Relaxed structures from a DFT study of a Si vacancy near the interface of pseudomorphic Si0.5Ge0.5 on Si(001)

They can include metastable forms and reference structures, such as a clean host or a free molecule. Learned potentials proposed many of the starting structures, and made any amorphous part.

A periodic cell (Ge60Si179, charge -1, net moment 1 μB), relaxed in HSE06:
239
Lattice="12.174 0 0 0 12.174 0 0 0 33.1968" pbc="T T T"
Ge 7.914 0.6 0.684
Si 11.598 1.824 0.666
Si 3.049 3.025 0.727
Si 6.678 4.27 0.663
Ge 10.35 5.477 0.657
Ge 1.838 6.673 0.709
Si 5.47 7.971 0.68
Ge 9.121 9.168 0.693
Ge 0.632 10.313 0.693
Si 4.272 11.576 0.722
Ge 6.072 6.112 2.05
Ge 0.023 0.024 2.108
Si 3.649 1.208 2.112
Ge 7.246 2.455 2.107
Ge 10.995 3.631 2.096
Si 2.41 4.816 2.111
Ge 9.785 7.32 2.128
Si 1.226 8.497 2.123
Si 4.892 9.765 2.094
Si 8.476 10.964 2.125
Si 1.859 0.615 3.519
Si 5.438 1.791 3.521
Ge 9.122 3.044 3.525
Si 0.621 4.258 3.525
Ge 4.224 5.476 3.503
Ge 7.893 6.733 3.53
Si 11.634 7.88 3.522
Ge 3.053 9.151 3.512
Si 6.676 10.366 3.514
Ge 10.313 11.558 3.511
Si 0.014 6.063 4.896
Si 3.635 7.305 4.91
Si 7.272 8.565 4.905
Ge 10.983 9.699 4.916
Si 2.455 11.005 4.914
Si 6.066 12.17 4.908
Ge 9.71 1.21 5.001
Ge 1.21 2.425 4.954
Ge 4.848 3.616 4.953
Ge 8.485 4.873 4.974
Si 7.831 0.615 6.34
Ge 1.83 6.658 6.328
Ge 5.458 7.905 6.305
Ge 9.107 9.088 6.337
Si 4.251 11.597 6.291
Si 11.559 1.809 6.393
Si 3.02 3.054 6.381
Si 6.671 4.216 6.367
Ge 10.383 5.476 6.362
Ge 0.632 10.419 6.351
Si 7.24 2.41 7.732
Si 10.973 3.62 7.743
Ge 4.827 9.778 7.723
Ge 8.528 10.985 7.742
Si 12.157 0.032 7.811
Ge 3.632 1.211 7.766
Si 2.443 4.845 7.769
Ge 6.063 6.048 7.77
Si 9.7 7.274 7.778
Ge 1.181 8.519 7.761
Ge 9.106 3.008 9.097
Si 7.9 6.688 9.146
Si 1.791 0.618 9.19
Si 5.461 1.863 9.167
Ge 0.607 4.231 9.184
Si 4.225 5.438 9.173
Ge 11.503 7.895 9.212
Ge 3.007 9.153 9.213
Ge 6.677 10.367 9.176
Si 10.354 11.537 9.172
Ge 8.486 4.86 10.542
Ge 6.078 0.061 10.605
Ge 9.708 1.176 10.58
Si 1.234 2.409 10.61
Si 4.806 3.634 10.562
Si 0.006 6.063 10.597
Ge 3.638 7.256 10.61
Ge 7.288 8.491 10.593
Si 10.877 9.739 10.595
Si 2.361 11 10.576
Si 7.905 0.615 12.043
Ge 11.565 1.801 12.014
Si 3.026 3.041 11.99
Ge 6.638 4.208 11.987
Ge 10.336 5.476 11.984
Si 1.798 6.622 11.996
Si 5.468 7.877 12.005
Si 9.089 9.161 12.011
Ge 0.537 10.369 11.987
Ge 4.182 11.603 11.986
Si 3.616 1.258 13.396
Si 7.293 2.411 13.422
Si 2.406 4.835 13.4
Ge 6.026 6.063 13.449
Ge 9.636 7.3 13.428
Ge 1.184 8.471 13.364
Ge 4.862 9.726 13.374
Si 8.53 10.976 13.391
Ge 10.902 3.64 13.467
Si 12.095 12.157 13.454
Ge 1.789 0.616 14.784
Ge 5.446 1.824 14.834
Si 0.598 4.267 14.789
Si 4.188 5.431 14.836
Ge 11.507 7.931 14.829
Ge 3.033 9.066 14.818
Ge 6.711 10.384 14.809
Si 10.277 11.58 14.841
Si 9.037 3.048 14.855
Si 7.852 6.595 14.881
Ge 1.159 2.461 16.232
Si 4.84 3.665 16.245
Ge 12.134 6.05 16.229
Si 3.626 7.238 16.22
Ge 7.293 8.484 16.211
Si 10.918 9.778 16.205
Ge 2.417 10.944 16.23
Si 6.072 0.003 16.259
Ge 9.579 1.222 16.297
Si 8.394 4.774 16.311
Si 11.486 1.825 17.613
Si 3.037 3.05 17.602
Si 10.261 5.423 17.595
Si 1.812 6.684 17.603
Si 5.435 7.888 17.578
Si 9.144 9.124 17.582
Si 0.554 10.349 17.588
Si 4.271 11.567 17.607
Si 7.719 0.665 17.801
Si 6.587 4.097 17.778
Si 12.155 0.007 18.938
Si 3.674 1.234 18.93
Si 6.05 6.077 18.933
Si 9.727 7.288 18.933
Si 1.202 8.525 18.933
Si 4.88 9.728 18.939
Si 8.51 10.932 18.93
Si 10.817 3.609 18.98
Si 2.404 4.864 18.963
Si 6.793 2.24 19.53
Si 1.839 0.625 20.262
Si 0.541 4.239 20.285
Si 4.246 5.491 20.315
Si 7.898 6.678 20.286
Si 11.56 7.9 20.289
Si 3.038 9.149 20.279
Si 6.717 10.324 20.303
Si 10.334 11.568 20.295
Si 8.965 2.98 20.356
Si 6.229 0.205 21.334
Si 5.077 3.562 21.352
Si 1.262 2.446 21.627
Si 0.013 6.085 21.647
Si 3.656 7.332 21.641
Si 7.324 8.504 21.649
Si 10.977 9.744 21.636
Si 2.477 10.995 21.622
Si 9.775 1.219 21.677
Si 8.537 4.877 21.669
Si 3.208 3.043 22.826
Si 4.397 11.689 22.815
Si 7.919 0.6 22.958
Si 11.62 1.835 22.997
Si 6.681 4.272 22.954
Si 10.371 5.488 23.006
Si 1.848 6.702 22.991
Si 5.492 7.927 22.994
Si 9.153 9.132 22.998
Si 0.646 10.362 22.98
Si 0.032 0.005 24.349
Si 3.712 1.244 24.264
Si 7.325 2.445 24.307
Si 10.99 3.656 24.349
Si 2.518 4.838 24.262
Si 6.098 6.09 24.34
Si 1.242 8.536 24.342
Si 4.919 9.83 24.252
Si 8.536 10.967 24.34
Si 9.765 7.313 24.36
Si 3.095 9.181 25.644
Si 1.886 0.629 25.657
Si 5.507 1.839 25.674
Si 9.147 3.044 25.688
Si 0.677 4.261 25.658
Si 4.28 5.482 25.69
Si 7.929 6.697 25.7
Si 11.594 7.928 25.71
Si 6.711 10.359 25.688
Si 10.368 11.575 25.697
Si 6.105 0.014 27.045
Si 1.259 2.443 27.035
Si 4.895 3.655 27.049
Si 0.046 6.086 27.038
Si 3.677 7.335 27.018
Si 2.47 10.979 27.032
Si 9.758 1.225 27.058
Si 8.544 4.868 27.056
Si 7.315 8.528 27.051
Si 10.974 9.754 27.065
Si 7.926 0.615 28.415
Si 11.599 1.836 28.401
Si 3.071 3.054 28.413
Si 6.716 4.259 28.419
Si 10.382 5.478 28.402
Si 1.858 6.723 28.401
Si 5.49 7.913 28.405
Si 9.14 9.14 28.417
Si 0.641 10.37 28.401
Si 4.283 11.577 28.41
Si 0.032 0.014 29.772
Si 3.667 1.225 29.777
Si 7.314 2.432 29.787
Si 10.983 3.655 29.773
Si 2.462 4.889 29.767
Si 6.094 6.086 29.773
Si 9.75 7.304 29.766
Si 1.236 8.544 29.768
Si 4.882 9.74 29.763
Si 8.53 10.967 29.782
Si 9.15 3.041 31.134
Si 0.64 4.265 31.13
Si 7.915 6.698 31.133
Si 11.575 7.927 31.119
Si 3.063 9.14 31.137
Si 6.695 10.352 31.134
Si 10.371 11.581 31.125
Si 1.852 0.614 31.153
Si 5.479 1.832 31.152
Si 4.275 5.485 31.153
Si 9.778 1.225 32.502
Si 1.247 2.443 32.515
Si 4.852 3.65 32.526
Si 8.494 4.856 32.485
Si 0.015 6.098 32.465
Si 3.677 7.323 32.507
Si 7.287 8.524 32.494
Si 10.963 9.751 32.478
Si 2.482 10.962 32.514
Si 6.061 12.166 32.502

A periodic cell (Ge60Si179, charge -2), relaxed in HSE06:
239
Lattice="12.174 0 0 0 12.174 0 0 0 33.1968" pbc="T T T"
Ge 7.908 0.593 0.686
Si 11.59 1.813 0.67
Si 3.043 3.017 0.727
Si 6.671 4.263 0.667
Ge 10.344 5.468 0.663
Ge 1.833 6.666 0.712
Si 5.465 7.964 0.681
Ge 9.117 9.159 0.697
Ge 0.629 10.307 0.695
Si 4.268 11.569 0.721
Ge 0.028 0.021 2.114
Si 3.654 1.208 2.112
Ge 7.249 2.454 2.11
Ge 10.997 3.626 2.101
Si 2.413 4.814 2.113
Ge 6.072 6.111 2.052
Ge 9.787 7.317 2.132
Si 1.229 8.496 2.125
Si 4.895 9.764 2.094
Si 8.48 10.962 2.126
Si 1.865 0.627 3.521
Si 5.441 1.8 3.524
Ge 9.124 3.053 3.53
Si 0.624 4.266 3.527
Ge 4.225 5.484 3.506
Ge 7.894 6.741 3.533
Si 11.637 7.887 3.524
Ge 3.056 9.16 3.513
Si 6.679 10.373 3.513
Ge 10.316 11.565 3.514
Si 6.08 0.01 4.908
Si 0.023 6.076 4.899
Si 3.644 7.319 4.913
Si 7.279 8.579 4.905
Ge 10.994 9.711 4.917
Si 2.468 11.021 4.913
Ge 9.723 1.223 5.004
Ge 1.226 2.444 4.959
Ge 4.861 3.632 4.957
Ge 8.493 4.888 4.979
Si 7.842 0.638 6.342
Ge 1.838 6.683 6.331
Ge 5.466 7.928 6.309
Ge 9.115 9.112 6.335
Ge 0.645 10.444 6.348
Si 4.265 11.62 6.29
Si 11.573 1.835 6.392
Si 3.037 3.083 6.39
Si 6.68 4.243 6.375
Ge 10.389 5.501 6.366
Si 7.26 2.438 7.736
Si 10.988 3.648 7.743
Ge 4.845 9.807 7.727
Ge 8.547 11.012 7.741
Si 0.006 0.063 7.806
Ge 3.659 1.238 7.765
Si 2.468 4.883 7.779
Ge 6.08 6.082 7.78
Si 9.711 7.307 7.781
Ge 1.196 8.551 7.761
Ge 9.125 3.046 9.103
Si 1.819 0.647 9.184
Si 5.484 1.9 9.172
Ge 0.625 4.268 9.177
Si 4.245 5.493 9.196
Si 7.916 6.733 9.158
Ge 11.512 7.946 9.209
Ge 3.023 9.188 9.213
Ge 6.697 10.405 9.178
Si 10.376 11.581 9.165
Ge 8.512 4.906 10.546
Ge 6.108 0.101 10.609
Ge 9.732 1.212 10.582
Si 1.265 2.444 10.591
Si 4.836 3.68 10.565
Si 0.033 6.116 10.577
Ge 3.673 7.326 10.644
Ge 7.315 8.545 10.61
Si 10.899 9.798 10.596
Si 2.384 11.032 10.578
Ge 11.607 1.837 11.995
Si 3.048 3.083 11.976
Ge 6.667 4.26 11.995
Ge 10.375 5.537 11.97
Si 1.81 6.679 11.993
Si 9.11 9.253 12.022
Ge 0.558 10.418 11.993
Ge 4.212 11.633 11.98
Si 7.93 0.665 12.053
Si 5.505 7.975 12.051
Si 3.642 1.29 13.365
Si 7.336 2.467 13.428
Ge 10.955 3.689 13.422
Si 2.429 4.884 13.378
Ge 6.062 6.131 13.449
Ge 9.687 7.388 13.393
Ge 1.207 8.523 13.376
Si 8.554 11.056 13.445
Si 12.107 0.03 13.462
Ge 4.939 9.842 13.462
Ge 1.827 0.641 14.755
Ge 5.464 1.844 14.802
Si 9.131 3.079 14.813
Si 0.637 4.299 14.774
Si 4.206 5.481 14.807
Si 7.908 6.728 14.835
Ge 3.068 9.106 14.819
Ge 11.521 8.007 14.853
Si 10.291 11.705 14.886
Ge 6.765 10.588 14.974
Ge 1.224 2.483 16.206
Si 4.879 3.701 16.169
Si 8.491 4.883 16.165
Ge 12.165 6.093 16.21
Si 3.658 7.265 16.211
Ge 7.319 8.572 16.238
Si 10.893 9.863 16.228
Ge 2.433 10.969 16.218
Ge 9.477 1.301 16.396
Si 6.173 0.288 16.491
Si 11.525 1.852 17.535
Si 6.778 3.987 17.521
Si 3.106 3.032 17.566
Si 10.29 5.488 17.567
Si 1.849 6.69 17.589
Si 5.486 7.818 17.582
Si 0.564 10.375 17.586
Si 4.295 11.558 17.582
Si 9.093 9.329 17.651
Si 7.47 1.594 18.332
Si 12.128 0.03 18.928
Si 3.649 1.179 18.945
Si 10.926 3.642 18.923
Si 2.454 4.84 18.924
Si 6.143 5.91 18.856
Si 9.714 7.375 18.898
Si 1.208 8.525 18.918
Si 4.894 9.691 18.922
Si 8.394 11.267 18.941
Si 9.029 2.805 20.048
Si 5.638 1.687 20.086
Si 7.92 6.618 20.236
Si 1.804 0.587 20.27
Si 0.605 4.231 20.258
Si 4.31 5.407 20.253
Si 11.562 7.88 20.27
Si 3.053 9.103 20.266
Si 6.725 10.292 20.286
Si 10.313 11.532 20.282
Si 4.958 3.52 21.512
Si 8.516 4.7 21.479
Si 9.75 1.194 21.616
Si 1.217 2.409 21.627
Si 0.003 6.046 21.617
Si 3.672 7.249 21.601
Si 7.306 8.441 21.611
Si 10.956 9.705 21.619
Si 2.432 10.929 21.625
Si 6.07 12.116 21.614
Si 3.102 2.987 22.916
Si 6.717 4.195 22.923
Si 10.318 5.38 22.904
Si 7.914 0.56 22.957
Si 11.566 1.797 22.984
Si 1.84 6.651 22.965
Si 5.483 7.863 22.977
Si 9.129 9.072 22.968
Si 0.607 10.308 22.979
Si 4.259 11.529 22.986
Si 3.654 1.185 24.333
Si 7.313 2.388 24.319
Si 10.96 3.619 24.333
Si 2.47 4.812 24.298
Si 6.099 6.02 24.307
Si 9.735 7.222 24.293
Si 1.227 8.477 24.329
Si 4.87 9.695 24.332
Si 8.521 10.911 24.323
Si 0.001 12.139 24.337
Si 1.827 0.582 25.694
Si 5.486 1.793 25.686
Si 9.133 3.004 25.69
Si 0.63 4.228 25.671
Si 4.275 5.431 25.68
Si 7.917 6.644 25.677
Si 11.561 7.856 25.668
Si 3.047 9.092 25.694
Si 6.697 10.308 25.689
Si 10.345 11.525 25.69
Si 0.015 6.051 27.045
Si 3.66 7.262 27.044
Si 7.309 8.477 27.042
Si 10.956 9.692 27.039
Si 2.441 10.927 27.047
Si 6.09 12.14 27.048
Si 9.742 1.181 27.055
Si 1.22 2.41 27.052
Si 4.877 3.615 27.055
Si 8.526 4.829 27.054
Si 7.91 0.58 28.415
Si 11.57 1.802 28.414
Si 3.047 3.021 28.415
Si 6.7 4.229 28.421
Si 10.357 5.446 28.41
Si 1.834 6.672 28.414
Si 5.482 7.876 28.406
Si 9.129 9.099 28.41
Si 0.611 10.32 28.401
Si 4.263 11.54 28.412
Si 3.653 1.194 29.776
Si 7.302 2.403 29.787
Si 10.963 3.626 29.781
Si 2.444 4.85 29.78
Si 6.085 6.057 29.778
Si 9.738 7.275 29.773
Si 1.225 8.507 29.772
Si 4.874 9.708 29.762
Si 8.523 10.933 29.776
Si 0.014 12.15 29.772
Si 9.132 3.02 31.141
Si 0.622 4.237 31.14
Si 7.904 6.678 31.139
Si 11.565 7.902 31.125
Si 3.053 9.118 31.137
Si 6.686 10.331 31.132
Si 10.357 11.556 31.128
Si 1.837 0.587 31.151
Si 5.465 1.812 31.151
Si 4.263 5.464 31.155
Si 9.771 1.206 32.504
Si 1.239 2.42 32.519
Si 4.847 3.634 32.527
Si 8.487 4.84 32.492
Si 0.009 6.078 32.472
Si 3.672 7.307 32.508
Si 7.282 8.509 32.497
Si 10.959 9.733 32.481
Si 2.478 10.944 32.514
Si 6.058 12.15 32.5

A periodic cell (Ge60Si179, charge -2), relaxed in HSE06:
239
Lattice="12.174 0 0 0 12.174 0 0 0 33.1968" pbc="T T T"
Ge 7.915 0.6 0.683
Si 11.598 1.824 0.667
Si 3.05 3.025 0.728
Si 6.679 4.27 0.663
Ge 10.351 5.477 0.658
Ge 1.839 6.673 0.71
Si 5.471 7.97 0.68
Ge 9.121 9.168 0.694
Ge 0.633 10.313 0.694
Si 4.273 11.576 0.722
Ge 6.071 6.111 2.05
Ge 0.022 0.023 2.109
Si 3.649 1.207 2.112
Ge 7.245 2.454 2.107
Ge 10.994 3.63 2.097
Si 2.41 4.815 2.112
Ge 9.784 7.32 2.129
Si 1.226 8.496 2.124
Si 4.891 9.765 2.094
Si 8.475 10.964 2.125
Si 1.858 0.614 3.519
Si 5.436 1.79 3.522
Ge 9.12 3.044 3.525
Si 0.621 4.257 3.526
Ge 4.223 5.475 3.504
Ge 7.892 6.732 3.531
Si 11.633 7.879 3.523
Ge 3.052 9.151 3.513
Si 6.674 10.366 3.514
Ge 10.311 11.557 3.512
Si 0.012 6.062 4.896
Si 3.633 7.303 4.911
Si 7.268 8.565 4.905
Ge 10.98 9.698 4.916
Si 2.452 11.004 4.915
Si 6.063 12.17 4.909
Ge 9.707 1.209 5.002
Ge 1.207 2.423 4.954
Ge 4.845 3.615 4.954
Ge 8.482 4.872 4.975
Si 7.827 0.615 6.341
Ge 1.828 6.656 6.329
Ge 5.454 7.904 6.307
Ge 9.102 9.088 6.337
Si 4.247 11.596 6.293
Si 11.556 1.808 6.393
Si 3.016 3.05 6.382
Si 6.668 4.215 6.368
Ge 10.38 5.474 6.361
Ge 0.629 10.417 6.352
Si 7.235 2.409 7.734
Si 10.967 3.618 7.743
Ge 4.822 9.777 7.726
Ge 8.524 10.986 7.743
Si 12.152 0.031 7.811
Ge 3.627 1.209 7.77
Si 2.436 4.841 7.769
Ge 6.058 6.045 7.771
Si 9.694 7.273 7.776
Ge 1.177 8.517 7.761
Ge 9.101 3.008 9.099
Si 7.896 6.686 9.146
Si 1.784 0.615 9.193
Si 5.457 1.861 9.17
Ge 0.599 4.227 9.186
Si 4.218 5.433 9.172
Ge 11.495 7.893 9.209
Ge 3.001 9.152 9.215
Ge 6.673 10.368 9.178
Si 10.35 11.537 9.174
Ge 8.48 4.859 10.546
Ge 6.071 0.06 10.61
Ge 9.702 1.175 10.582
Si 1.225 2.406 10.614
Si 4.8 3.632 10.565
Si 12.166 6.061 10.595
Ge 3.629 7.25 10.607
Ge 7.285 8.49 10.591
Si 10.874 9.735 10.593
Si 2.351 10.997 10.581
Si 7.9 0.613 12.046
Ge 11.555 1.801 12.021
Si 3.017 3.04 11.992
Ge 6.632 4.205 11.991
Ge 10.328 5.474 11.993
Si 1.782 6.623 11.988
Si 5.462 7.872 11.993
Si 9.089 9.155 12.01
Ge 0.526 10.366 11.994
Ge 4.171 11.602 11.989
Si 3.608 1.258 13.401
Si 7.287 2.407 13.428
Si 2.388 4.84 13.391
Ge 6.022 6.068 13.444
Ge 9.627 7.299 13.439
Ge 1.174 8.464 13.37
Ge 4.852 9.714 13.365
Si 8.53 10.97 13.387
Ge 10.889 3.637 13.48
Si 12.079 12.155 13.462
Ge 1.773 0.618 14.786
Ge 5.439 1.822 14.838
Si 0.591 4.264 14.795
Si 4.172 5.444 14.812
Ge 11.5 7.926 14.844
Ge 3.024 9.065 14.817
Ge 6.708 10.366 14.787
Si 9.025 3.041 14.873
Si 7.845 6.584 14.891
Si 10.26 11.585 14.856
Ge 1.146 2.462 16.243
Si 4.822 3.691 16.215
Ge 12.119 6.04 16.246
Si 3.621 7.239 16.221
Ge 7.287 8.481 16.213
Si 10.91 9.781 16.216
Ge 2.413 10.943 16.225
Si 6.074 12.147 16.233
Ge 9.541 1.214 16.334
Si 8.36 4.76 16.329
Si 11.47 1.827 17.626
Si 3.042 3.031 17.581
Si 10.24 5.398 17.609
Si 1.812 6.675 17.608
Si 5.428 7.896 17.586
Si 9.136 9.123 17.591
Si 0.555 10.357 17.59
Si 4.261 11.586 17.579
Si 7.647 0.678 17.828
Si 6.543 4.058 17.784
Si 0.062 0.038 18.948
Si 3.961 1.326 18.919
Si 6.044 6.065 18.915
Si 9.722 7.279 18.933
Si 1.209 8.529 18.932
Si 4.888 9.756 18.926
Si 8.524 10.955 18.921
Si 10.754 3.582 19.015
Si 2.405 4.842 18.956
Si 6.37 2.11 19.622
Si 2.002 0.68 20.21
Si 8.81 2.93 20.31
Si 0.526 4.227 20.273
Si 4.252 5.473 20.311
Si 7.889 6.667 20.283
Si 11.562 7.9 20.284
Si 3.055 9.155 20.273
Si 6.73 10.345 20.303
Si 10.372 11.595 20.28
Si 6.228 0.199 21.403
Si 5.094 3.568 21.413
Si 1.291 2.442 21.606
Si 8.541 4.85 21.647
Si 0.018 6.08 21.638
Si 3.665 7.325 21.63
Si 7.324 8.508 21.637
Si 10.982 9.755 21.623
Si 2.499 11.017 21.602
Si 9.767 1.244 21.651
Si 3.207 3.052 22.845
Si 4.399 11.671 22.845
Si 7.946 0.593 22.975
Si 11.63 1.832 22.966
Si 6.702 4.29 22.98
Si 10.368 5.483 22.988
Si 1.853 6.704 22.983
Si 5.498 7.926 22.991
Si 9.158 9.134 22.987
Si 0.659 10.377 22.958
Si 0.037 0.01 24.335
Si 3.713 1.244 24.274
Si 7.339 2.445 24.314
Si 11.003 3.654 24.331
Si 2.521 4.847 24.271
Si 9.772 7.312 24.347
Si 1.25 8.545 24.326
Si 4.921 9.817 24.268
Si 8.548 10.96 24.348
Si 6.108 6.101 24.353
Si 3.096 9.176 25.649
Si 1.885 0.63 25.658
Si 5.514 1.84 25.676
Si 9.164 3.045 25.683
Si 0.678 4.266 25.656
Si 4.285 5.488 25.696
Si 7.941 6.706 25.703
Si 11.6 7.933 25.697
Si 6.72 10.355 25.694
Si 10.381 11.572 25.696
Si 6.11 0.013 27.046
Si 1.26 2.446 27.034
Si 4.9 3.657 27.049
Si 0.048 6.091 27.033
Si 3.677 7.335 27.026
Si 2.471 10.979 27.032
Si 9.767 1.225 27.056
Si 8.554 4.869 27.052
Si 7.324 8.53 27.059
Si 10.984 9.752 27.064
Si 7.933 0.616 28.413
Si 11.604 1.837 28.403
Si 3.074 3.054 28.412
Si 6.723 4.261 28.416
Si 10.387 5.483 28.401
Si 1.858 6.722 28.404
Si 5.495 7.914 28.408
Si 9.149 9.143 28.42
Si 0.646 10.369 28.404
Si 4.286 11.577 28.41
Si 0.035 0.015 29.773
Si 3.669 1.225 29.776
Si 7.318 2.433 29.785
Si 10.986 3.657 29.772
Si 2.463 4.888 29.767
Si 6.098 6.085 29.773
Si 9.754 7.305 29.768
Si 1.239 8.544 29.771
Si 4.885 9.741 29.764
Si 8.536 10.969 29.783
Si 5.482 1.833 31.15
Si 9.152 3.043 31.133
Si 0.642 4.265 31.132
Si 7.918 6.699 31.133
Si 11.578 7.928 31.122
Si 3.066 9.14 31.139
Si 6.698 10.354 31.134
Si 10.375 11.582 31.127
Si 1.855 0.614 31.153
Si 4.277 5.484 31.152
Si 9.779 1.226 32.502
Si 1.248 2.442 32.516
Si 4.853 3.65 32.525
Si 8.495 4.857 32.485
Si 0.017 6.097 32.467
Si 3.679 7.322 32.507
Si 7.288 8.524 32.494
Si 10.964 9.752 32.479
Si 2.483 10.962 32.515
Si 6.063 12.166 32.501
